Relaxed surfaces of Ti2Ge3Si (C2221)

Miller indices refer to the conventional cell with roughly a = 5.0 Å, b = 8.6 Å, c = 8.8 Å. A slab's termination, or an adsorbate's site, needn't be the most stable one. Unless it was free, the lattice is the bulk crystal's, which may come from another functional.

A (131) slab with O added as an adsorbate (24 Ge, 1 O, 8 Si and 16 Ti atoms), relaxed in r2SCAN with the first 24 atoms held:
49
Lattice="8.5845 0 0 4.2727 9.0437 0 0 0 22.4496" pbc="T T F"
Ge 5.924 2.259 5.99
Ge 8.864 2.089 6.112
Ge 3.926 6.607 6.08
Ge 6.729 6.625 6.09
Ti 3.163 2.173 6.281
Ti 9.544 6.737 6.284
Ge 10.234 4.248 6.506
Si 8 8.715 6.716
Si 4.645 4.242 6.808
Ti 7.455 4.233 6.815
Ti 5.297 8.749 6.829
Ge 11.038 8.775 6.769
Ge 1.717 1.543 8.497
Ge 4.584 1.492 8.473
Ti 7.481 1.512 8.506
Ti 5.298 6.038 8.491
Ge 8.195 6.004 8.509
Ge 11.062 6.06 8.516
Ti 3.182 3.61 9.081
Ge 6.041 3.608 9.086
Si 8.903 3.609 9.084
Si 3.876 8.126 9.1
Ge 6.739 8.127 9.099
Ti 9.597 8.125 9.103
Ge 6.005 0.826 10.92
Ge 8.885 0.819 10.896
Ge 3.915 5.266 10.926
Ti 9.554 5.329 10.935
Ti 3.155 0.804 10.995
Ge 6.784 5.393 10.951
Ge 11.049 7.391 11.418
Ge 1.735 2.941 11.534
Si 4.649 2.862 11.487
Ti 7.464 2.947 11.461
Ti 5.299 7.447 11.514
Si 8.118 7.42 11.62
Ti 5.355 4.613 13.175
Ti 7.445 0.08 13.259
Ge 4.698 0.183 13.292
Ge 1.731 0.108 13.375
Ge 8.182 4.648 13.373
Ge 2.599 4.653 13.521
Ti 3.218 2.192 13.681
Si 8.87 2.212 13.707
Si 4.07 6.671 13.665
Ti 9.779 6.816 13.753
Ge 6.174 2.318 13.923
Ge 6.782 6.704 14.106
O 11.565 7.588 14.574

A (131) slab with O added as an adsorbate (24 Ge, 1 O, 8 Si and 16 Ti atoms), relaxed in r2SCAN with the first 24 atoms held:
49
Lattice="8.5845 0 0 4.2727 9.0437 0 0 0 22.4496" pbc="T T F"
Ge 6.738 6.765 6.015
Ge 6.144 2.344 6.096
Si 8.95 2.265 6.244
Si 3.927 6.845 6.212
Ti 3.251 2.258 6.314
Ti 9.664 6.77 6.28
Ge 2.64 4.745 6.353
Ge 4.753 0.198 6.539
Ge 1.742 0.178 6.695
Ge 8.193 4.677 6.686
Ti 7.517 0.192 6.784
Ti 5.334 4.693 6.804
Ge 1.768 2.936 8.491
Si 4.63 2.936 8.492
Ti 7.494 2.937 8.495
Ti 5.325 7.452 8.473
Si 8.188 7.453 8.477
Ge 11.05 7.454 8.478
Ti 3.209 0.839 9.07
Ge 8.896 0.82 9.103
Ge 6.029 0.87 9.079
Ge 3.923 5.331 9.067
Ge 6.789 5.387 9.061
Ti 9.61 5.365 9.085
Ti 3.214 3.636 10.91
Ge 6.028 3.6 10.861
Si 8.899 3.657 10.906
Si 3.893 8.134 10.934
Ti 9.653 8.142 10.915
Ge 6.756 8.216 10.937
Ti 7.471 1.524 11.469
Ge 1.659 1.629 11.486
Ti 5.328 6.056 11.456
Ge 8.164 6.063 11.468
Ge 4.637 1.494 11.599
Ge 11.113 6.051 11.56
Ti 7.443 4.226 13.119
Si 4.701 4.299 13.17
Si 8.071 8.542 13.268
Ti 5.383 8.844 13.274
Ge 11.065 8.809 13.322
Ge 10.162 4.222 13.515
Ti 3.123 2.214 13.661
Ti 9.608 6.686 13.716
Ge 8.656 2.096 13.935
Ge 6.711 6.518 13.914
Ge 3.966 6.665 13.924
Ge 5.919 2.267 14.029
O 2.889 0.453 14.335

A (130) slab with O added as an adsorbate (24 Ge, 1 O, 8 Si and 16 Ti atoms), relaxed in r2SCAN with the first 24 atoms held:
49
Lattice="8.5845 0 0 0 8.7008 0 0 0 23.3494" pbc="T T F"
Ge 2.463 4.266 6.099
Ge 8.194 4.3 6.122
Ge 6.693 6.61 6.122
Ti 5.33 4.448 6.258
Ti 1.049 6.432 6.282
Si 3.828 6.452 6.261
Ge 1.666 0.17 6.929
Ge 6.033 2.091 7.087
Ge 4.661 8.631 7.247
Si 0.385 2.223 7.36
Ti 3.241 2.182 7.426
Ti 7.534 8.672 7.416
Ge 6.827 4.346 8.558
Ti 1.083 4.37 8.57
Ge 3.904 4.367 8.591
Ti 5.38 6.511 8.603
Si 8.178 6.49 8.56
Ge 2.487 6.578 8.564
Ge 6.051 0.055 9.748
Si 4.69 2.206 9.749
Ge 0.377 8.65 9.734
Ti 3.261 0.015 9.777
Ge 1.798 2.167 9.787
Ti 7.538 2.173 9.761
Ge 6.8 6.54 11.048
Ge 8.23 4.32 11.095
Ge 2.588 4.406 11.103
Ti 5.363 4.366 11.106
Ti 1.073 6.533 11.11
Si 3.925 6.57 11.117
Ti 7.559 0.036 12.221
Si 0.442 2.166 12.22
Ge 6.146 2.19 12.217
Ge 1.779 0.01 12.282
Ge 4.723 0.023 12.324
Ti 3.232 2.175 12.361
Ti 1.058 4.42 13.376
Ti 5.372 6.535 13.436
Si 8.142 6.578 13.495
Ge 3.957 4.3 13.645
Ge 6.912 4.473 13.814
Ge 2.615 6.443 13.811
Ti 7.547 2.079 14.527
Ge 1.581 2.267 14.55
Ti 3.206 0.199 14.63
Si 4.975 2.183 14.687
Ge 6.47 8.454 14.768
Ge 0.498 8.584 14.81
O 4.11 1.299 15.816

A (130) slab with O added as an adsorbate (24 Ge, 1 O, 8 Si and 16 Ti atoms), relaxed in r2SCAN with the first 24 atoms held:
49
Lattice="8.5845 0 0 0 8.7008 0 0 0 23.3494" pbc="T T F"
Ge 2.463 4.266 6.099
Ge 8.194 4.3 6.122
Ge 6.693 6.61 6.122
Ti 5.33 4.448 6.258
Ti 1.049 6.432 6.282
Si 3.828 6.452 6.261
Ge 1.666 0.17 6.929
Ge 6.033 2.091 7.087
Ge 4.661 8.631 7.247
Si 0.385 2.223 7.36
Ti 3.241 2.182 7.426
Ti 7.534 8.672 7.416
Ge 6.827 4.346 8.558
Ti 1.083 4.37 8.57
Ge 3.904 4.367 8.591
Ti 5.38 6.511 8.603
Si 8.178 6.49 8.56
Ge 2.487 6.578 8.564
Ge 6.051 0.055 9.748
Si 4.69 2.206 9.749
Ge 0.377 8.65 9.734
Ti 3.261 0.015 9.777
Ge 1.798 2.167 9.787
Ti 7.538 2.173 9.761
Ge 8.27 4.317 11.097
Ge 2.559 4.381 11.135
Ti 5.355 4.365 11.061
Ti 1.077 6.54 11.081
Si 3.895 6.547 11.119
Ge 6.823 6.537 11.051
Si 0.434 2.154 12.235
Ge 6.095 2.18 12.201
Ge 1.772 0.017 12.302
Ti 7.536 0.014 12.284
Ti 3.25 2.14 12.298
Ge 4.704 8.695 12.257
Ti 5.36 6.536 13.404
Ge 6.776 4.431 13.513
Si 8.178 6.542 13.537
Ti 0.998 4.23 13.694
Ge 3.957 4.343 13.669
Ge 2.549 6.48 13.693
Ti 7.686 2.205 14.535
Ti 3.305 0.123 14.593
Si 5.112 1.98 14.609
Ge 0.377 8.562 14.739
Ge 6.244 8.481 14.873
Ge 2.792 2.58 15.051
O 0.327 3.394 15.221

A (130) slab (24 Ge, 8 Si and 16 Ti atoms), relaxed in r2SCAN with the first 24 atoms held:
48
Lattice="8.5845 0 0 0 8.7008 0 0 0 23.3494" pbc="T T F"
Ge 2.463 4.266 6.099
Ge 8.194 4.3 6.122
Ge 6.693 6.61 6.122
Ti 5.33 4.448 6.258
Ti 1.049 6.432 6.282
Si 3.828 6.452 6.261
Ge 1.666 0.17 6.929
Ge 6.033 2.091 7.087
Ge 4.661 8.631 7.247
Si 0.385 2.223 7.36
Ti 3.241 2.182 7.426
Ti 7.534 8.672 7.416
Ge 6.827 4.346 8.558
Ti 1.083 4.37 8.57
Ge 3.904 4.367 8.591
Ti 5.38 6.511 8.603
Si 8.178 6.49 8.56
Ge 2.487 6.578 8.564
Ge 6.051 0.055 9.748
Si 4.69 2.206 9.749
Ge 0.377 8.65 9.734
Ti 3.261 0.015 9.777
Ge 1.798 2.167 9.787
Ti 7.538 2.173 9.761
Ge 8.241 4.299 11.116
Ge 2.571 4.404 11.102
Ti 5.361 4.365 11.064
Ti 1.082 6.523 11.081
Ge 6.824 6.519 11.066
Si 3.927 6.555 11.099
Ti 3.235 2.158 12.249
Ge 4.714 0.015 12.256
Ti 7.531 0.022 12.285
Si 0.441 2.141 12.288
Ge 6.124 2.228 12.28
Ge 1.784 8.695 12.287
Ti 1.085 4.324 13.433
Ti 5.378 6.531 13.423
Si 8.235 6.573 13.487
Ge 3.959 4.282 13.6
Ge 2.584 6.443 13.75
Ge 6.952 4.521 13.914
Ti 3.282 0.1 14.59
Si 4.792 2.101 14.578
Ti 7.565 2.082 14.565
Ge 1.922 2.263 14.732
Ge 0.427 8.652 14.726
Ge 6.152 8.613 14.752
